Relaxed structures from a DFT study of an O vacancy near the interface of Al2O3 on Ge(001)

They can include metastable forms and reference structures, such as a clean host or a free molecule. Learned potentials proposed many of the starting structures, and made any amorphous part.

A periodic cell (Al52Ge96H4O89, charge +2), relaxed in r2SCAN:
241
Lattice="11.3521 0 0 0 11.3521 0 0.9681 0.4424 29.8057" pbc="T T T"
O 8.533 8.712 0.069
Ge 5.003 10.562 0.41
Ge 2.04 1.943 0.533
Ge 4.388 4.231 0.508
Ge 7.445 1.41 0.695
Ge 10.577 4.881 0.748
Ge 1.065 6.538 0.837
Ge 7.458 7.425 0.837
Ge 9.864 9.689 0.893
Ge 3.341 0.304 1.89
Ge 5.959 2.927 1.931
Ge 0.271 3.024 1.919
Ge 3.062 5.734 1.979
Ge 5.816 8.788 1.96
Ge 8.834 5.845 2.12
Ge 0.221 8.463 2.099
Ge 8.75 0.055 2.186
Ge 1.736 10.121 3.225
Ge 4.453 7.257 3.335
Ge 10.256 1.548 3.386
Ge 7.319 4.404 3.379
Ge 4.61 1.589 3.501
Ge 1.737 4.293 3.467
Ge 7.309 9.991 3.534
Ge 10.165 7.222 3.639
Ge 0.338 0.134 4.775
Ge 8.777 2.969 4.784
Ge 5.912 5.852 4.78
Ge 3.065 8.682 4.761
Ge 5.958 0.122 4.903
Ge 3.137 2.937 4.904
Ge 0.295 5.736 4.873
Ge 8.744 8.645 4.973
Ge 4.532 4.425 6.248
Ge 1.674 7.243 6.23
Ge 4.494 10.053 6.24
Ge 10.225 10.105 6.245
Ge 1.706 1.52 6.282
Ge 7.389 1.558 6.268
Ge 10.192 4.354 6.253
Ge 7.317 7.198 6.302
Ge 8.811 0.151 7.682
Ge 0.253 2.948 7.666
Ge 5.948 2.989 7.657
Ge 3.1 5.831 7.652
Ge 8.781 5.78 7.665
Ge 0.248 8.644 7.656
Ge 5.907 8.652 7.673
Ge 3.111 11.456 7.682
Ge 4.529 1.548 9.083
Ge 10.21 1.555 9.108
Ge 1.67 4.401 9.072
Ge 7.383 4.371 9.08
Ge 4.501 7.237 9.077
Ge 10.176 7.222 9.093
Ge 1.671 10.056 9.063
Ge 7.355 10.071 9.079
Ge 5.962 5.824 10.43
Ge 5.97 0.159 10.518
Ge 3.061 2.943 10.484
Ge 8.774 2.952 10.509
Ge 11.609 5.814 10.52
Ge 3.067 8.644 10.466
Ge 8.752 8.642 10.514
Ge 11.639 11.482 10.481
Ge 4.541 4.395 11.783
Ge 4.479 10.067 11.847
Ge 10.2 4.346 11.921
Ge 7.304 7.212 11.929
Ge 1.656 7.291 11.933
Ge 10.193 10.109 11.871
Ge 1.649 1.529 11.967
Ge 7.4 1.556 11.984
Ge 3.166 5.82 13.178
Ge 5.914 3.046 13.276
Ge 8.75 5.753 13.293
Ge 5.843 8.67 13.291
Ge 11.582 8.764 13.343
Ge 3.1 11.433 13.341
Ge 11.508 2.869 13.418
Ge 8.885 11.491 13.39
Ge 1.805 4.336 14.52
Ge 10.114 7.28 14.629
Ge 7.318 10.071 14.628
Ge 4.673 1.439 14.656
Ge 4.441 7.211 14.728
Ge 7.395 4.313 14.791
Ge 1.615 10.181 14.884
Ge 10.065 1.605 15.083
Ge 11.752 5.892 15.72
Ge 3.108 2.779 15.926
Ge 6.44 0.495 16.006
Ge 6.175 6.03 16.013
Ge 8.52 8.531 16.038
Ge 2.78 8.417 16.105
Ge 7.965 2.462 16.358
Ge 11.819 0.434 16.49
O 1.386 7.169 16.701
O 7.397 7.204 16.719
O 1.59 2.074 16.841
H 11.094 5.182 16.943
O 6.345 3.111 17.413
O 9.132 9.424 17.387
H 5.862 11.522 17.372
O 3.475 3.55 17.547
O 3.595 9.086 17.471
O 5.678 5.817 17.759
Al 1.649 3.502 18.018
O 8.737 2.401 18.08
O 11.665 11.119 18.088
O 6.502 9.168 18.223
Al 5.203 4.155 18.387
Al 0.872 6.888 18.428
Al 6.611 7.335 18.532
O 1.781 5.279 18.585
Al 4.799 9.177 18.683
Al 7.056 2.448 19.005
O 11.543 3.176 19.004
Al 8.347 9.37 18.983
O 1.218 8.4 19.104
O 5.772 1.335 19.324
O 10.761 6.213 19.313
O 8.148 7.57 19.399
Al 11.677 9.861 19.361
Al 9.89 2.238 19.544
O 5.085 7.673 19.583
O 6.523 3.984 19.751
O 4.162 4.425 19.874
O 10.07 9.181 19.867
O 4.486 10.39 19.945
O 7.747 10.689 20.032
Al 11.203 4.628 20.078
Al 2.754 5.339 20.091
Al 6.056 11.294 20.228
Al 9.781 7.445 20.323
O 8.146 1.929 20.365
O 10.324 0.747 20.569
O 9.834 3.739 20.735
O 1.409 10.733 20.692
O 2.986 6.794 21.007
O 1.288 4.938 21.095
Al 3.136 10.48 21.119
Al 5.564 4.348 21.195
Al 4.635 7.609 21.317
Al 8.569 11.66 21.375
Al 11.691 0.485 21.662
Al 8.446 3.109 21.662
O 5.611 6.077 21.666
O 11.209 7.258 21.723
O 8.8 6.932 21.804
Al 1.47 6.594 21.931
O 6.345 11.497 22.006
O 3.533 0.626 22.108
O 6.275 8.443 22.102
O 3.581 9.043 22.069
O 4.473 3.258 22.186
O 1.111 1.968 22.271
Al 2.866 2.304 22.288
O 7.234 4.181 22.341
Al 7.089 6.877 22.259
O 8.857 1.656 22.608
O 8.566 10.297 22.668
Al 5.036 0.55 23.128
Al 10.049 7.058 23.06
Al 6.845 9.787 23.133
O 11.342 10.95 23.173
O 1.839 6.496 23.568
O 2.619 3.203 23.789
Al 3.908 9.08 23.829
O 7.445 6.397 23.936
O 5.216 10.333 23.906
Al 4.353 3.445 24.019
Al 9.831 10.233 23.977
Al 7.155 4.566 24.128
O 10.08 8.433 24.149
Al 0.888 2.703 24.226
O 10.423 5.751 24.224
Al 8.898 1.806 24.339
O 4.898 1.782 24.367
O 4.469 7.574 24.382
O 10.336 2.871 24.456
O 7.411 2.762 24.567
O 5.36 4.78 24.582
Al 1.088 10.913 24.618
Al 0.813 5.902 24.745
O 2.638 10.032 24.677
O 7.204 9.049 24.83
O 9.058 11.522 24.996
O 1.332 1.222 25.128
O 0.838 4.242 25.282
Al 9.982 4.391 25.441
Al 7.691 7.4 25.389
Al 4.914 6.351 25.486
O 11.232 10.051 25.584
O 8.197 4.704 25.69
Al 10.752 8.246 25.941
Al 5.231 1.407 26.13
O 12.068 6.995 26.114
O 6.629 11.673 26.191
Al 7.35 3.222 26.345
Al 6.468 9.91 26.272
O 9.103 7.588 26.402
Al 3.271 10.146 26.421
O 3.75 0.574 26.521
O 6.372 6.86 26.481
O 2.765 3.112 26.744
O 3.763 5.88 26.741
Al 8.432 11.618 26.746
O 8.571 2.102 26.845
O 5.715 2.935 26.826
Al 2.161 1.443 26.896
O 4.911 9.564 26.927
O 2.773 8.508 26.996
Al 0.897 3.842 27.063
O 10.438 4.041 27.109
Al 2.147 6.85 27.302
O 7.961 9.896 27.318
O 1.708 10.952 27.256
Al 11.286 10.543 27.478
O 11.936 2.16 27.551
O 10.001 11.707 27.61
Al 3.437 4.385 27.692
O 10.753 8.87 27.659
Al 10.14 2.243 27.803
O 1.757 5.121 27.917
Al 9.025 8.609 27.968
Al 6.418 6.795 28.299
Al 3.9 8.586 28.473
O 6.196 5.159 28.866
O 8.032 7.399 28.901
H 5.552 10.528 28.851
O 2.615 1.336 28.975
O 2.574 7.318 29.004
Al 2.143 11.006 29.038
O 5.289 7.788 29.077
H 10.942 5.058 29.188
O 11.781 10.761 29.331
O 9.557 2.593 29.431
O 3.936 3.767 29.399
O 3.333 9.911 29.472
O 7.301 0.74 29.649

A periodic cell (Al52Ge96H4O89, charge +2), relaxed in r2SCAN:
241
Lattice="11.3521 0 0 0 11.3521 0 0.9681 0.4424 29.8057" pbc="T T T"
O 8.379 8.653 -0.001
Ge 4.868 10.614 0.397
Ge 4.145 4.291 0.517
Ge 1.913 1.918 0.64
Ge 7.333 1.426 0.666
Ge 10.424 4.817 0.79
Ge 7.277 7.381 0.755
Ge 9.691 9.649 0.872
Ge 0.866 6.475 0.977
Ge 3.221 0.293 1.948
Ge 5.861 2.995 1.86
Ge 5.675 8.782 1.91
Ge 0.129 2.982 1.974
Ge 2.892 5.718 2.1
Ge 8.678 5.844 2.102
Ge 11.41 8.467 2.131
Ge 8.604 0.038 2.169
Ge 1.62 10.101 3.252
Ge 10.123 1.5 3.408
Ge 7.206 4.398 3.381
Ge 4.344 7.265 3.354
Ge 4.517 1.636 3.477
Ge 1.582 4.243 3.54
Ge 7.171 9.974 3.514
Ge 10.013 7.21 3.647
Ge 0.232 0.113 4.795
Ge 8.665 2.951 4.786
Ge 5.812 5.848 4.786
Ge 2.958 8.678 4.783
Ge 5.856 0.142 4.879
Ge 3.047 2.923 4.935
Ge 0.161 5.739 4.895
Ge 8.614 8.646 4.976
Ge 1.578 7.231 6.24
Ge 4.402 10.063 6.231
Ge 1.617 1.492 6.294
Ge 7.295 1.543 6.272
Ge 10.084 4.333 6.262
Ge 4.444 4.421 6.259
Ge 7.219 7.188 6.311
Ge 10.125 10.084 6.252
Ge 8.73 0.144 7.683
Ge 11.529 2.938 7.659
Ge 5.865 2.978 7.661
Ge 3.019 5.827 7.656
Ge 8.691 5.771 7.671
Ge 11.518 8.638 7.665
Ge 5.822 8.658 7.664
Ge 3.032 11.44 7.698
Ge 4.461 1.531 9.09
Ge 10.149 1.541 9.101
Ge 1.61 4.378 9.06
Ge 7.303 4.356 9.083
Ge 4.43 7.239 9.071
Ge 10.113 7.2 9.09
Ge 1.604 10.037 9.081
Ge 7.285 10.057 9.074
Ge 5.886 5.819 10.423
Ge 3.001 2.931 10.483
Ge 8.727 2.948 10.492
Ge 11.57 5.795 10.5
Ge 3.014 8.628 10.483
Ge 8.699 8.633 10.497
Ge 5.915 11.495 10.519
Ge 11.59 11.489 10.486
Ge 4.479 4.382 11.782
Ge 10.175 4.333 11.896
Ge 1.63 7.235 11.934
Ge 7.261 7.197 11.9
Ge 4.422 10.064 11.861
Ge 10.164 10.082 11.85
Ge 1.606 1.531 11.984
Ge 7.371 1.544 11.956
Ge 5.899 3.044 13.229
Ge 3.097 5.745 13.232
Ge 8.744 5.759 13.244
Ge 5.81 8.642 13.27
Ge 11.57 8.723 13.301
Ge 11.48 2.895 13.434
Ge 3.07 11.453 13.361
Ge 8.871 11.484 13.353
Ge 4.627 1.521 14.634
Ge 10.116 7.264 14.597
Ge 7.295 10.069 14.563
Ge 7.474 4.237 14.706
Ge 1.717 4.332 14.662
Ge 4.448 7.144 14.712
Ge 1.587 10.115 14.841
Ge 10.162 1.497 15.066
Ge 11.701 5.949 15.833
Ge 6.393 0.48 15.904
Ge 6.289 5.998 15.889
Ge 3.014 2.701 15.996
Ge 8.578 8.597 15.956
Ge 2.831 8.43 16.054
Ge 8.069 2.316 16.255
Ge 0.585 0.367 16.502
O 7.414 7.28 16.597
O 1.328 7.317 16.697
O 1.9 1.577 16.786
H 11.077 5.308 17.087
H 5.87 11.491 17.286
O 6.582 3.023 17.361
O 3.772 3.618 17.439
O 3.703 9.164 17.362
O 9.189 9.398 17.36
O 5.959 5.707 17.663
O 8.844 2.164 18.043
O 11.538 11.241 18.147
Al 5.452 4.093 18.235
O 6.609 9.16 18.317
Al 6.764 7.32 18.384
Al 1.091 7.139 18.495
Al 4.865 9.164 18.627
Al 2.682 4.261 18.676
O 2.449 6.033 18.691
Al 7.141 2.29 18.945
O 1.16 3.578 19.042
Al 8.474 9.329 18.987
O 1.407 8.658 19.141
O 5.902 1.129 19.169
O 5.066 7.487 19.21
O 11.1 6.213 19.38
O 8.274 7.482 19.354
Al 9.83 1.951 19.515
Al 11.748 10.027 19.453
O 6.501 3.81 19.723
O 4.224 4.65 19.655
Al 3.843 6.399 19.722
O 10.189 9.128 19.845
O 4.588 10.221 20.012
Al 11.53 4.56 20.088
O 7.887 10.632 20.056
Al 6.149 11.16 20.189
Al 9.979 7.405 20.291
O 8.199 1.892 20.368
O 10.075 3.566 20.478
O 10.413 0.662 20.614
O 1.488 10.82 20.786
Al 5.649 4.394 21.16
Al 3.246 10.514 21.234
O 3.249 6.919 21.265
O 1.458 4.769 21.39
Al 8.561 11.661 21.438
Al 8.627 3.125 21.574
O 5.74 6.145 21.576
Al 11.82 0.612 21.735
O 9 6.954 21.778
O 11.442 7.207 21.757
O 6.541 11.597 21.921
O 3.689 0.647 22.022
Al 1.69 6.489 21.998
Al 2.407 3.371 22.091
O 4.304 3.594 22.081
Al 7.268 6.928 22.121
O 6.398 8.478 22.102
O 7.362 4.188 22.222
Al 4.653 7.667 22.203
O 1.065 2.181 22.359
O 3.687 9.216 22.389
O 9 1.723 22.592
O 8.696 10.325 22.68
Al 5.108 0.677 22.989
Al 10.246 7.109 23.057
Al 6.99 9.854 23.08
O 11.414 11.095 23.244
O 2.011 6.437 23.66
O 2.561 3.494 23.839
O 7.504 6.404 23.822
O 5.486 10.53 23.849
Al 4.311 3.485 23.913
Al 7.214 4.592 24.029
O 4.612 7.563 24.035
Al 9.931 10.304 24.012
O 10.212 8.492 24.138
Al 4.147 9.344 24.188
O 4.891 1.867 24.314
Al 8.955 1.866 24.331
Al 0.922 2.765 24.317
O 10.535 5.825 24.268
O 7.443 2.806 24.49
O 10.378 2.931 24.52
O 5.392 4.805 24.458
O 7.329 9.031 24.715
Al 1.138 11.032 24.68
Al 0.924 5.946 24.83
O 2.632 10.121 24.796
O 9.047 11.573 24.989
O 1.41 1.325 25.235
Al 4.893 6.365 25.306
Al 7.719 7.373 25.307
O 0.825 4.304 25.418
Al 10.059 4.462 25.493
O 8.235 4.756 25.629
O 11.239 10.147 25.609
Al 10.763 8.294 25.937
O 4.816 9.49 25.992
Al 6.484 9.988 25.997
Al 5.21 1.492 26.094
O 12.153 7.121 26.148
O 6.605 0.395 26.201
Al 7.368 3.274 26.254
O 6.31 6.89 26.345
O 9.107 7.572 26.355
O 3.679 6.011 26.541
Al 3.248 10.22 26.497
O 3.799 0.612 26.679
Al 8.396 11.673 26.736
O 8.58 2.17 26.796
O 5.739 3.025 26.776
O 2.831 3.184 26.888
Al 2.194 1.521 27.037
Al 0.958 3.918 27.184
O 10.448 4.12 27.193
O 7.88 9.9 27.214
Al 2.192 6.921 27.344
O 2.832 8.659 27.281
O 1.676 11.007 27.34
Al 11.225 10.595 27.48
O 9.95 0.416 27.62
O 11.933 2.234 27.634
O 10.658 8.925 27.637
Al 3.616 4.521 27.727
Al 10.12 2.316 27.812
Al 8.917 8.597 27.9
O 1.863 5.21 27.974
Al 6.153 6.915 28.15
O 5.347 5.352 28.62
O 7.83 7.346 28.805
H 5.344 10.645 28.83
O 5.229 8.108 28.932
Al 3.609 8.597 28.893
O 2.534 1.335 29.052
Al 1.997 11.04 29.134
H 10.906 5.035 29.176
O 2.457 7.286 29.157
O 9.454 2.624 29.424
O 11.64 10.762 29.351
O 3.809 3.684 29.543
O 7.189 0.751 29.615
O 3.123 9.971 29.801

A periodic cell (Al52Ge96H4O89, charge +2), relaxed in HSE06:
241
Lattice="11.3521 0 0 0 11.3521 0 0.9681 0.4424 29.8057" pbc="T T T"
Ge 4.852 10.6 0.425
Ge 4.138 4.285 0.517
Ge 1.906 1.918 0.639
Ge 7.316 1.427 0.656
Ge 7.283 7.391 0.745
Ge 10.429 4.818 0.8
Ge 9.69 9.652 0.857
Ge 0.867 6.482 0.976
Ge 5.855 2.997 1.861
Ge 5.685 8.78 1.924
Ge 3.206 0.289 1.956
Ge 0.137 2.987 1.987
Ge 2.895 5.724 2.097
Ge 8.674 5.85 2.098
Ge 11.409 8.475 2.127
Ge 8.607 0.048 2.156
Ge 1.616 10.102 3.257
Ge 10.124 1.503 3.41
Ge 7.203 4.402 3.38
Ge 4.348 7.265 3.359
Ge 4.511 1.639 3.476
Ge 1.587 4.255 3.543
Ge 7.179 9.984 3.514
Ge 10.012 7.216 3.643
Ge 0.231 0.114 4.798
Ge 8.664 2.955 4.784
Ge 5.813 5.85 4.789
Ge 2.959 8.681 4.784
Ge 5.856 0.148 4.878
Ge 3.048 2.93 4.938
Ge 0.161 5.747 4.893
Ge 8.617 8.652 4.976
Ge 1.579 7.234 6.242
Ge 4.404 10.067 6.23
Ge 1.617 1.496 6.295
Ge 7.296 1.547 6.273
Ge 10.085 4.337 6.26
Ge 4.447 4.423 6.264
Ge 7.22 7.192 6.311
Ge 10.128 10.086 6.257
Ge 8.731 0.147 7.686
Ge 11.53 2.944 7.66
Ge 5.868 2.98 7.665
Ge 3.02 5.831 7.659
Ge 8.693 5.775 7.671
Ge 11.52 8.64 7.67
Ge 5.824 8.663 7.665
Ge 3.036 11.445 7.699
Ge 4.463 1.534 9.094
Ge 10.15 1.546 9.103
Ge 1.612 4.38 9.063
Ge 7.307 4.361 9.086
Ge 4.432 7.243 9.073
Ge 10.116 7.202 9.094
Ge 1.607 10.04 9.084
Ge 7.288 10.059 9.077
Ge 5.89 5.825 10.426
Ge 3.003 2.933 10.488
Ge 8.73 2.952 10.498
Ge 11.573 5.798 10.506
Ge 3.015 8.631 10.488
Ge 8.702 8.634 10.502
Ge 5.92 11.499 10.523
Ge 11.594 11.494 10.487
Ge 4.484 4.386 11.784
Ge 10.18 4.334 11.903
Ge 1.631 7.237 11.941
Ge 7.268 7.197 11.908
Ge 4.428 10.066 11.863
Ge 10.168 10.086 11.851
Ge 1.609 1.534 11.989
Ge 7.375 1.546 11.963
Ge 5.903 3.05 13.233
Ge 3.101 5.747 13.235
Ge 8.75 5.758 13.256
Ge 5.814 8.643 13.272
Ge 11.572 8.728 13.305
Ge 11.482 2.895 13.443
Ge 3.078 11.456 13.361
Ge 8.879 11.49 13.358
Ge 4.628 1.529 14.636
Ge 10.117 7.272 14.608
Ge 7.301 10.074 14.561
Ge 7.474 4.239 14.718
Ge 1.72 4.335 14.666
Ge 4.452 7.148 14.714
Ge 1.597 10.116 14.837
Ge 10.167 1.495 15.076
Ge 11.714 5.963 15.84
Ge 6.401 0.49 15.9
Ge 6.29 6.004 15.902
Ge 3.015 2.707 16.006
Ge 8.569 8.598 15.966
Ge 2.837 8.432 16.06
Ge 8.075 2.322 16.265
Ge 0.6 0.36 16.496
O 7.402 7.292 16.604
O 1.355 7.314 16.703
O 1.898 1.58 16.773
H 11.098 5.329 17.103
H 5.879 11.486 17.279
O 6.581 3.026 17.37
O 3.769 3.618 17.448
O 3.712 9.159 17.363
O 9.176 9.399 17.366
O 5.966 5.707 17.67
O 8.841 2.17 18.051
O 11.569 11.199 18.126
Al 5.454 4.095 18.242
O 6.607 9.161 18.342
Al 6.765 7.326 18.394
Al 1.096 7.128 18.5
Al 4.863 9.16 18.632
Al 2.685 4.262 18.688
O 2.452 6.029 18.704
Al 7.133 2.28 18.946
Al 8.486 9.323 18.995
O 1.165 3.58 19.051
O 5.919 1.098 19.157
O 5.064 7.484 19.21
O 1.415 8.638 19.156
O 11.1 6.207 19.382
O 8.278 7.482 19.357
Al 11.763 10.012 19.445
Al 9.813 1.966 19.53
O 6.485 3.792 19.732
O 4.225 4.652 19.661
Al 3.845 6.399 19.734
O 10.201 9.118 19.841
O 4.59 10.215 20.016
Al 11.531 4.558 20.091
O 7.904 10.626 20.063
Al 6.163 11.137 20.183
Al 9.985 7.4 20.297
O 8.19 1.894 20.377
O 10.068 3.57 20.483
O 10.419 0.68 20.611
O 1.494 10.816 20.783
Al 5.642 4.394 21.162
Al 3.252 10.51 21.236
O 3.248 6.917 21.275
O 1.457 4.766 21.394
Al 8.561 11.66 21.442
Al 8.62 3.123 21.583
O 5.736 6.143 21.576
Al 11.827 0.613 21.727
O 8.995 6.956 21.782
O 11.431 7.193 21.755
O 6.541 11.572 21.919
O 3.698 0.637 22.021
Al 1.683 6.486 21.997
Al 2.407 3.377 22.096
O 4.3 3.592 22.082
Al 7.264 6.921 22.125
O 6.395 8.468 22.107
O 7.362 4.199 22.216
Al 4.652 7.663 22.212
O 1.078 2.178 22.359
O 3.694 9.214 22.393
O 8.993 1.722 22.596
O 8.7 10.32 22.676
Al 5.112 0.663 22.986
Al 10.242 7.105 23.057
Al 6.993 9.849 23.07
O 11.425 11.094 23.238
O 1.99 6.442 23.658
O 2.566 3.493 23.842
O 7.497 6.401 23.825
Al 4.315 3.476 23.909
O 5.496 10.524 23.856
Al 7.209 4.593 24.024
O 4.604 7.558 24.042
Al 9.941 10.302 23.998
O 10.216 8.491 24.133
Al 4.15 9.343 24.189
O 4.894 1.858 24.306
Al 8.958 1.868 24.34
Al 0.925 2.763 24.314
O 10.528 5.826 24.272
O 7.44 2.809 24.463
O 10.384 2.933 24.502
O 5.387 4.8 24.46
O 7.326 9.022 24.706
Al 1.142 11.034 24.677
Al 0.912 5.949 24.831
O 2.637 10.128 24.792
O 9.055 11.563 24.969
O 1.412 1.326 25.231
Al 4.89 6.358 25.311
Al 7.709 7.372 25.307
O 12.175 4.305 25.41
Al 10.056 4.453 25.483
O 8.234 4.747 25.616
O 11.243 10.146 25.599
Al 10.755 8.294 25.928
O 4.814 9.496 25.99
Al 6.481 9.992 25.972
Al 5.214 1.484 26.087
O 12.147 7.126 26.145
O 6.612 0.394 26.185
Al 7.372 3.262 26.227
O 6.304 6.886 26.348
O 9.098 7.571 26.348
O 3.676 6.012 26.549
Al 3.248 10.226 26.492
O 3.797 0.617 26.68
O 8.607 2.159 26.718
Al 8.405 11.66 26.703
O 5.758 3.006 26.766
O 2.822 3.19 26.9
Al 2.189 1.525 27.034
Al 0.95 3.918 27.175
O 10.444 4.117 27.181
O 7.876 9.901 27.192
Al 2.185 6.929 27.339
O 2.831 8.664 27.275
O 1.672 11.012 27.33
Al 11.22 10.596 27.466
O 9.943 0.415 27.606
O 11.924 2.236 27.619
O 10.643 8.932 27.619
Al 3.591 4.533 27.737
Al 10.113 2.314 27.787
Al 8.906 8.601 27.884
O 1.848 5.218 27.966
Al 6.141 6.915 28.153
O 5.344 5.35 28.632
O 7.818 7.363 28.805
O 5.212 8.097 28.937
Al 3.598 8.599 28.889
H 5.338 10.619 28.858
O 2.509 1.34 29.056
Al 1.988 11.041 29.122
H 10.915 5.022 29.186
O 2.438 7.295 29.15
O 11.635 10.754 29.334
O 9.397 2.619 29.374
O 3.796 3.689 29.551
O 7.155 0.749 29.655
O 9.353 9.095 29.799
O 3.11 9.974 29.791
